Relaxed crystal structures

Ag2HgSiTeS3 (Cm), relaxed in HSE06+D3:
{"group": "Cm", "cell": {"a": 8.135, "b": 7.814, "c": 7.023, "beta": 123.77}, "sites": [["Ag", "4b", 0, 0.2072, 0], ["Hg", "2a", 0.4586, 0, 0.4874], ["Si", "2a", 0.9413, 0, 0.4576], ["Te", "2a", 0.3069, 0, 0.746], ["S", "2a", 0.8333, 0, 0.6699], ["S", "4b", 0.359, 0.2811, 0.244]]}

AgCuZnSiTe4 (I-4), relaxed in HSE06+D3:
{"group": "I-4", "cell": {"a": 5.964, "c": 12.131}, "sites": [["Ag", "2a", 0, 0, 0], ["Cu", "2b", 0, 0, 0.5], ["Zn", "2c", 0, 0.5, 0.25], ["Si", "2d", 0, 0.5, 0.75], ["Te", "8g", 0.2278, 0.248, 0.6278]]}

SrSiTeO6 (P312), relaxed in HSE06+D3:
{"group": "P312", "cell": {"a": 4.915, "c": 5.362}, "sites": [["Sr", "1a", 0, 0, 0], ["Si", "1d", "1/3", "2/3", 0.5], ["Te", "1f", "2/3", "1/3", 0.5], ["O", "6l", 0.0179, 0.3906, 0.6929]]}

SrGeTeO6 (P312), relaxed in HSE06+D3:
{"group": "P312", "cell": {"a": 5.044, "c": 5.358}, "sites": [["Sr", "1a", 0, 0, 0], ["Ge", "1d", "1/3", "2/3", 0.5], ["Te", "1f", "2/3", "1/3", 0.5], ["O", "6l", 0.0033, 0.3817, 0.699]]}

InSiTe3 (R-3), relaxed in HSE06+D3:
{"group": "R-3", "cell": {"a": 6.965, "c": 20.669}, "sites": [["In", "6c", 0, 0, 0.1668], ["Si", "6c", 0, 0, 0.4444], ["Te", "18f", -0.0005, 0.3411, 0.591]]}

Cu2HgSiTe2Se2 (C2), relaxed in HSE06+D3:
{"group": "C2", "cell": {"a": 12.597, "b": 5.864, "c": 5.843, "beta": 116.55}, "sites": [["Cu", "4c", 0.2498, 0, 0.2802], ["Hg", "2a", 0, 0.5115, 0], ["Si", "2b", 0, 0.034, 0.5], ["Te", "4c", 0.1383, 0.7876, 0.8585], ["Se", "4c", 0.1265, 0.2385, 0.3961]]}

AgCuZnSiTe4 (I-4), relaxed in HSE06+D3:
{"group": "I-4", "cell": {"a": 6.114, "c": 11.522}, "sites": [["Ag", "2a", 0, 0, 0], ["Si", "2b", 0, 0, 0.5], ["Zn", "2c", 0, 0.5, 0.25], ["Cu", "2d", 0, 0.5, 0.75], ["Te", "8g", 0.2285, 0.2378, 0.6283]]}
